Relaxed structures: R-3m KHoS2(0001) on F-43m GaAs(111)A

4 cells of KHoS2(0001) on 4 of GaAs(111)A, with [11-20] along [10-1]; the film is strained by −0.1% and −0.1% in the plane and +0.2% along its normal. The learned potential PET-MAD placed the film on the substrate, for up to three pairs of terminations. DFT then relaxed up to 6 Å on each side of the interface, with the rest of the substrate held and the rest of the film rigid, and the same atoms of each slab alone.

The interface (28 As, 28 Ga, 12 Ho, 12 K and 24 S atoms), relaxed in r2SCAN+rVV10:
104
Lattice="7.9899 0 0 3.9949 6.9194 0 0 0 60.48" pbc="T T F"
Ga 7.988 0.003 7.827
As 3.997 2.302 8.692
As 7.989 2.205 9.117
As 5.909 5.815 9.106
As 10.079 5.814 9.112
Ga 3.997 0.145 9.774
Ga 2.13 3.381 9.769
Ga 5.86 3.387 9.773
Ga 4.004 6.919 10.335
As 5.996 3.461 12.302
As 9.984 3.462 12.299
As 7.991 6.913 12.301
As 3.994 6.918 12.637
Ga 1.998 1.153 13.191
Ga 5.992 1.153 13.191
Ga 3.995 4.613 13.191
Ga 7.99 4.613 13.191
As 1.998 1.153 15.637
As 5.992 1.153 15.637
As 3.995 4.613 15.637
As 7.99 4.613 15.637
Ga 3.995 2.307 16.452
Ga 7.99 2.307 16.452
Ga 5.992 5.766 16.452
Ga 9.987 5.766 16.452
As 3.995 2.307 18.899
As 7.99 2.307 18.899
As 5.992 5.766 18.899
As 9.987 5.766 18.899
Ga 0 0 19.714
Ga 3.995 0 19.714
Ga 1.998 3.46 19.714
Ga 5.992 3.46 19.714
As 0 0 22.161
As 3.995 0 22.161
As 1.998 3.46 22.161
As 5.992 3.46 22.161
Ga 1.998 1.153 22.976
Ga 5.992 1.153 22.976
Ga 3.995 4.613 22.976
Ga 7.99 4.613 22.976
As 1.992 1.152 25.43
As 6.008 1.155 25.429
As 4.002 4.605 25.419
As 8.001 4.609 25.436
Ga 3.999 2.297 26.237
Ga 7.995 2.306 26.305
Ga 5.991 5.762 26.259
Ga 10.008 5.767 26.266
As 5.735 5.9 28.73
As 10.299 5.925 28.736
As 7.984 2.098 28.796
As 3.991 2.276 28.753
Ga 8.011 6.67 28.803
Ga 6.111 3.571 28.975
Ga 9.867 3.586 28.979
K 1.917 0.897 31.421
K 6.061 0.904 31.429
S 1.983 3.241 33.23
S 5.997 3.243 33.232
S 7.984 6.678 33.235
S 3.99 6.67 33.31
Ho 3.99 2.098 34.706
Ho 7.986 2.095 34.738
Ho 5.992 5.512 34.717
Ho 9.98 5.511 34.716
S 2.005 0.922 36.197
S 5.979 0.921 36.196
S 3.992 4.378 36.206
S 7.987 4.387 36.216
K 1.994 3.227 38.357
K 5.989 3.227 38.357
K 3.991 6.687 38.357
K 7.986 6.687 38.357
S 3.991 2.074 40.521
S 7.986 2.074 40.521
S 5.989 5.534 40.521
S 9.984 5.534 40.521
Ho 1.994 0.921 41.999
Ho 5.989 0.921 41.999
Ho 3.991 4.38 41.999
Ho 7.986 4.38 41.999
S 1.994 3.227 43.476
S 5.989 3.227 43.476
S 3.991 6.687 43.476
S 7.986 6.687 43.476
K 3.991 2.074 45.641
K 7.986 2.074 45.641
K 5.989 5.534 45.641
K 9.984 5.534 45.641
S 1.992 0.938 47.779
S 5.987 0.938 47.779
S 3.99 4.364 47.777
S 7.985 4.364 47.777
Ho 1.991 3.244 49.3
Ho 5.986 3.244 49.3
Ho 3.988 6.666 49.26
Ho 7.983 6.666 49.26
S 3.99 2.07 50.792
S 7.985 2.07 50.792
S 5.99 5.538 50.756
S 9.985 5.538 50.756
K 1.995 0.894 52.641
K 5.99 0.894 52.641

The strained slab of R-3m KHoS2(0001) alone (12 Ho, 12 K and 24 S atoms), relaxed in r2SCAN+rVV10:
48
Lattice="7.9899 0 0 3.9949 6.9194 0 0 0 34.56" pbc="T T F"
K 1.99 0.925 6.69
K 5.987 0.925 6.691
S 1.989 3.209 8.533
S 5.984 3.209 8.533
S 3.988 6.671 8.508
S 7.983 6.671 8.508
Ho 3.988 2.079 10.016
Ho 7.983 2.079 10.017
Ho 5.986 5.492 9.982
Ho 9.981 5.492 9.982
S 1.991 0.89 11.476
S 5.986 0.89 11.476
S 3.989 4.379 11.479
S 7.984 4.379 11.479
K 1.991 3.211 13.64
K 5.986 3.211 13.64
K 3.988 6.671 13.64
K 7.983 6.671 13.64
S 3.988 2.058 15.804
S 7.983 2.058 15.804
S 5.986 5.517 15.804
S 9.981 5.517 15.804
Ho 1.991 0.904 17.282
Ho 5.986 0.904 17.282
Ho 3.988 4.364 17.282
Ho 7.983 4.364 17.282
S 1.991 3.211 18.759
S 5.986 3.211 18.759
S 3.988 6.671 18.759
S 7.983 6.671 18.759
K 3.988 2.058 20.924
K 7.983 2.058 20.924
K 5.986 5.517 20.924
K 9.981 5.517 20.924
S 1.989 0.922 23.062
S 5.984 0.922 23.062
S 3.987 4.348 23.06
S 7.982 4.348 23.06
Ho 3.985 6.65 24.543
Ho 7.98 6.65 24.543
Ho 1.988 3.228 24.584
Ho 5.983 3.228 24.584
S 5.987 5.522 26.039
S 9.981 5.522 26.039
S 3.987 2.054 26.075
S 7.982 2.054 26.075
K 1.992 0.878 27.924
K 5.987 0.878 27.924

The interface (28 As, 28 Ga, 12 Ho, 12 K and 24 S atoms), relaxed in r2SCAN+rVV10:
104
Lattice="7.9899 0 0 3.9949 6.9194 0 0 0 60.48" pbc="T T F"
As 4.051 2.331 6.927
As 7.944 2.33 6.929
As 5.997 5.704 6.924
Ga 0.418 0.232 8.025
Ga 3.59 0.231 8.022
Ga 2.004 2.982 8.022
Ga 5.997 3.459 8.004
As 9.989 3.481 10.432
As 8.008 6.909 10.435
As 11.969 6.908 10.435
As 5.994 3.458 10.458
Ga 1.998 1.155 11.26
Ga 5.993 1.17 11.256
Ga 4.011 4.605 11.256
Ga 7.975 4.605 11.256
As 1.998 1.153 13.713
As 5.992 1.153 13.713
As 3.995 4.613 13.713
As 7.99 4.613 13.713
Ga 3.995 2.307 14.529
Ga 7.99 2.307 14.529
Ga 5.992 5.766 14.529
Ga 9.987 5.766 14.529
As 3.995 2.307 16.975
As 7.99 2.307 16.975
As 5.992 5.766 16.975
As 9.987 5.766 16.975
Ga 0 0 17.791
Ga 3.995 0 17.791
Ga 1.998 3.46 17.791
Ga 5.992 3.46 17.791
As 0 0 20.237
As 3.995 0 20.237
As 1.998 3.46 20.237
As 5.992 3.46 20.237
Ga 1.998 1.153 21.053
Ga 5.992 1.153 21.053
Ga 3.995 4.613 21.053
Ga 7.99 4.613 21.053
As 1.998 1.153 23.499
As 5.992 1.153 23.499
As 3.995 4.613 23.499
As 7.99 4.613 23.499
Ga 9.989 5.767 23.968
Ga 3.973 2.293 24.419
Ga 8.016 2.294 24.421
Ga 5.995 5.794 24.42
As 9.989 5.758 26.26
As 3.923 2.263 27.003
As 8.081 2.269 27.005
As 6.007 5.861 27.011
Ga 6.003 3.462 27.168
Ga 10.01 3.832 27.739
Ga 11.66 6.737 27.71
Ga 8.334 6.751 27.726
As 10.005 5.764 29.473
K 4.005 5.757 32.266
K 8.047 5.76 32.269
S 4.034 1.119 34.217
S 8.027 1.118 34.216
S 6.028 4.596 34.183
S 10.023 4.593 34.203
Ho 4.033 3.414 35.641
Ho 8.027 3.414 35.64
Ho 6.031 6.912 35.675
Ho 10.026 6.912 35.681
S 2.037 2.296 37.152
S 6.032 2.298 37.153
S 4.037 5.728 37.154
S 8.028 5.728 37.154
K 4.036 1.13 39.303
K 8.03 1.13 39.303
K 6.033 4.589 39.303
K 10.028 4.589 39.303
S 4.036 3.436 41.468
S 8.03 3.436 41.468
S 6.033 6.896 41.468
S 10.028 6.896 41.468
Ho 2.038 2.283 42.945
Ho 6.033 2.283 42.945
Ho 4.036 5.743 42.945
Ho 8.03 5.743 42.945
S 4.036 1.13 44.423
S 8.03 1.13 44.423
S 6.033 4.589 44.423
S 10.028 4.589 44.423
K 4.036 3.436 46.587
K 8.03 3.436 46.587
K 6.033 6.896 46.587
K 10.028 6.896 46.587
S 2.037 2.267 48.723
S 6.032 2.267 48.723
S 4.034 5.76 48.725
S 8.029 5.76 48.725
Ho 4.033 1.146 50.247
Ho 8.028 1.146 50.247
Ho 6.03 4.569 50.206
Ho 10.025 4.569 50.206
S 4.037 3.441 51.703
S 8.031 3.441 51.703
S 6.032 6.892 51.739
S 10.027 6.892 51.739
K 4.037 5.716 53.588
K 8.031 5.716 53.588
